Relaxed surfaces of HoPd2Ge (Pnma)

Miller indices refer to the conventional cell with roughly a = 7.4 Å, b = 7.0 Å, c = 5.6 Å. A slab's termination, or an adsorbate's site, needn't be the most stable one. Unless it was free, the lattice is the bulk crystal's, which may come from another functional.

A (101) slab with C added as an adsorbate (1 C, 8 Ge, 8 Ho and 16 Pd atoms), relaxed in RPBE with the first 17 atoms held:
33
Lattice="7.1916 0 0 0 9.3399 0 0 0 23.2813" pbc="T T F"
Ho 5.394 7.546 6.671
Ho 1.798 3.075 6.92
Pd 4.02 0.771 7.048
Pd 6.767 0.771 7.048
Ge 1.798 6.06 7.007
Ge 5.394 2.851 7.728
Pd 3.952 4.963 7.822
Pd 6.835 4.963 7.822
Ge 1.798 0.359 8.087
Pd 0.379 7.675 8.577
Pd 3.216 7.675 8.577
Pd 0.362 2.492 9.327
Pd 3.234 2.492 9.327
Ge 5.394 6.617 9.383
Ho 5.394 0.354 9.648
Ho 1.798 5.339 10.019
Ho 5.394 4.001 10.762
Ho 1.798 8.989 11.108
Ge 1.798 2.734 11.389
Pd 3.941 6.89 11.443
Pd 6.847 6.89 11.443
Pd 3.945 1.593 12.141
Pd 6.843 1.593 12.141
Ge 5.394 8.96 12.668
Pd 0.325 4.291 12.945
Pd 3.271 4.291 12.945
Ge 1.798 6.42 12.993
C 5.394 4.138 13.373
Pd 0.435 8.523 13.732
Pd 3.16 8.523 13.732
Ho 5.394 6.358 13.904
Ho 1.798 1.754 14.119
Ge 5.394 2.436 14.317

A (101) slab with C added as an adsorbate (1 C, 8 Ge, 8 Ho and 16 Pd atoms), relaxed in RPBE with the first 17 atoms held:
33
Lattice="7.1916 0 0 0 9.3399 0 0 0 23.2813" pbc="T T F"
Ho 5.394 7.546 6.671
Ho 1.798 3.075 6.92
Pd 4.02 0.771 7.048
Pd 6.767 0.771 7.048
Ge 1.798 6.06 7.007
Ge 5.394 2.851 7.728
Pd 3.952 4.963 7.822
Pd 6.835 4.963 7.822
Ge 1.798 0.359 8.087
Pd 0.379 7.675 8.577
Pd 3.216 7.675 8.577
Pd 0.362 2.492 9.327
Pd 3.234 2.492 9.327
Ge 5.394 6.617 9.383
Ho 5.394 0.354 9.648
Ho 1.798 5.339 10.019
Ho 5.394 4.001 10.762
Ho 1.749 9.036 11.139
Ge 1.783 2.736 11.424
Pd 6.824 6.845 11.435
Pd 3.95 6.852 11.433
Pd 3.968 1.642 12.135
Pd 6.804 1.726 12.253
Ge 5.429 8.977 12.641
Pd 3.234 4.401 12.957
Pd 0.279 4.456 13.018
Ge 1.791 6.507 12.979
Pd 3.204 8.528 13.708
Pd 0.448 8.552 13.727
Ho 5.405 6.307 13.844
Ge 5.108 3.07 14.029
Ho 1.849 1.88 14.26
C 6.967 2.857 14.303

A (101) slab with C added as an adsorbate (1 C, 8 Ge, 8 Ho and 16 Pd atoms), relaxed in RPBE with the first 17 atoms held:
33
Lattice="7.1916 0 0 0 9.3399 0 0 0 23.2813" pbc="T T F"
Ho 5.394 7.546 6.671
Ho 1.798 3.075 6.92
Pd 4.02 0.771 7.048
Pd 6.767 0.771 7.048
Ge 1.798 6.06 7.007
Ge 5.394 2.851 7.728
Pd 3.952 4.963 7.822
Pd 6.835 4.963 7.822
Ge 1.798 0.359 8.087
Pd 0.379 7.675 8.577
Pd 3.216 7.675 8.577
Pd 0.362 2.492 9.327
Pd 3.234 2.492 9.327
Ge 5.394 6.617 9.383
Ho 5.394 0.354 9.648
Ho 1.798 5.339 10.019
Ho 5.394 4.001 10.762
Ho 1.848 8.998 11.185
Ge 1.843 2.676 11.413
Pd 6.856 6.91 11.433
Pd 4.011 6.828 11.513
Pd 6.778 1.571 12.054
Pd 3.954 1.619 12.262
Pd 0.407 4.407 12.678
Ge 5.364 8.872 12.715
Pd 3.292 4.377 12.943
Ge 1.855 6.508 12.985
Ge 5.292 3.078 13.835
Pd 3.156 8.526 13.8
Pd 0.408 8.581 13.751
Ho 5.711 6.031 14.024
Ho 1.283 2.16 14.297
C 6.807 3.837 14.709

A (101) slab (8 Ge, 8 Ho and 16 Pd atoms), relaxed in RPBE with the first 17 atoms held:
32
Lattice="7.1916 0 0 0 9.3399 0 0 0 23.2813" pbc="T T F"
Ho 5.394 7.546 6.671
Ho 1.798 3.075 6.92
Pd 4.02 0.771 7.048
Pd 6.767 0.771 7.048
Ge 1.798 6.06 7.007
Ge 5.394 2.851 7.728
Pd 3.952 4.963 7.822
Pd 6.835 4.963 7.822
Ge 1.798 0.359 8.087
Pd 0.379 7.675 8.577
Pd 3.216 7.675 8.577
Pd 0.362 2.492 9.327
Pd 3.234 2.492 9.327
Ge 5.394 6.617 9.383
Ho 5.394 0.354 9.648
Ho 1.798 5.339 10.019
Ho 5.394 4.001 10.762
Ho 1.798 8.983 11.136
Ge 1.798 2.724 11.4
Pd 3.957 6.846 11.457
Pd 6.83 6.846 11.457
Pd 3.975 1.666 12.203
Pd 6.812 1.666 12.203
Ge 5.394 8.977 12.689
Pd 0.357 4.374 12.965
Pd 3.238 4.374 12.965
Ge 1.798 6.49 13.048
Pd 0.422 8.568 13.735
Pd 3.174 8.568 13.735
Ge 5.394 3.279 13.779
Ho 5.394 6.265 13.866
Ho 1.798 1.798 14.108

A (101) slab with CH3 added as an adsorbate (1 C, 8 Ge, 3 H, 8 Ho and 16 Pd atoms), relaxed in RPBE with the first 17 atoms held:
36
Lattice="7.1916 0 0 0 9.3399 0 0 0 23.2813" pbc="T T F"
Ho 5.394 7.546 6.671
Ho 1.798 3.075 6.92
Pd 4.02 0.771 7.048
Pd 6.767 0.771 7.048
Ge 1.798 6.06 7.007
Ge 5.394 2.851 7.728
Pd 3.952 4.963 7.822
Pd 6.835 4.963 7.822
Ge 1.798 0.359 8.087
Pd 0.379 7.675 8.577
Pd 3.216 7.675 8.577
Pd 0.362 2.492 9.327
Pd 3.234 2.492 9.327
Ge 5.394 6.617 9.383
Ho 5.394 0.354 9.648
Ho 1.798 5.339 10.019
Ho 5.394 4.001 10.762
Ho 1.798 8.988 11.137
Ge 1.796 2.735 11.39
Pd 3.954 6.846 11.44
Pd 6.832 6.849 11.442
Pd 3.972 1.667 12.173
Pd 6.814 1.668 12.182
Ge 5.395 8.984 12.674
Pd 0.347 4.358 13.014
Pd 3.253 4.355 13.012
Ge 1.797 6.464 13.05
Pd 0.424 8.564 13.723
Pd 3.172 8.562 13.719
Ge 5.398 3.162 13.832
Ho 5.394 6.269 13.817
Ho 1.799 1.814 14.092
C 5.371 2.536 15.787
H 4.768 1.621 15.881
H 6.382 2.31 16.159
H 4.94 3.327 16.419

A (101) slab with CH3 added as an adsorbate (1 C, 8 Ge, 3 H, 8 Ho and 16 Pd atoms), relaxed in RPBE with the first 17 atoms held:
36
Lattice="7.1916 0 0 0 9.3399 0 0 0 23.2813" pbc="T T F"
Ho 5.394 7.546 6.671
Ho 1.798 3.075 6.92
Pd 4.02 0.771 7.048
Pd 6.767 0.771 7.048
Ge 1.798 6.06 7.007
Ge 5.394 2.851 7.728
Pd 3.952 4.963 7.822
Pd 6.835 4.963 7.822
Ge 1.798 0.359 8.087
Pd 0.379 7.675 8.577
Pd 3.216 7.675 8.577
Pd 0.362 2.492 9.327
Pd 3.234 2.492 9.327
Ge 5.394 6.617 9.383
Ho 5.394 0.354 9.648
Ho 1.798 5.339 10.019
Ho 5.394 4.001 10.762
Ho 1.793 8.994 11.107
Ge 1.797 2.71 11.405
Pd 3.927 6.811 11.435
Pd 6.801 6.983 11.538
Pd 6.783 1.687 12.139
Pd 3.966 1.647 12.215
Ge 5.425 8.977 12.712
Pd 0.318 4.38 12.945
Pd 3.196 4.368 12.952
Ge 1.767 6.493 13.034
Pd 3.171 8.546 13.665
Ge 5.346 3.28 13.77
Ho 5.344 6.247 13.872
Pd 0.38 8.531 13.926
Ho 1.696 1.781 14.147
C 0.419 0.373 15.821
H 7.01 1.309 15.845
H 1.405 0.564 16.309
H 7.102 9.027 16.513
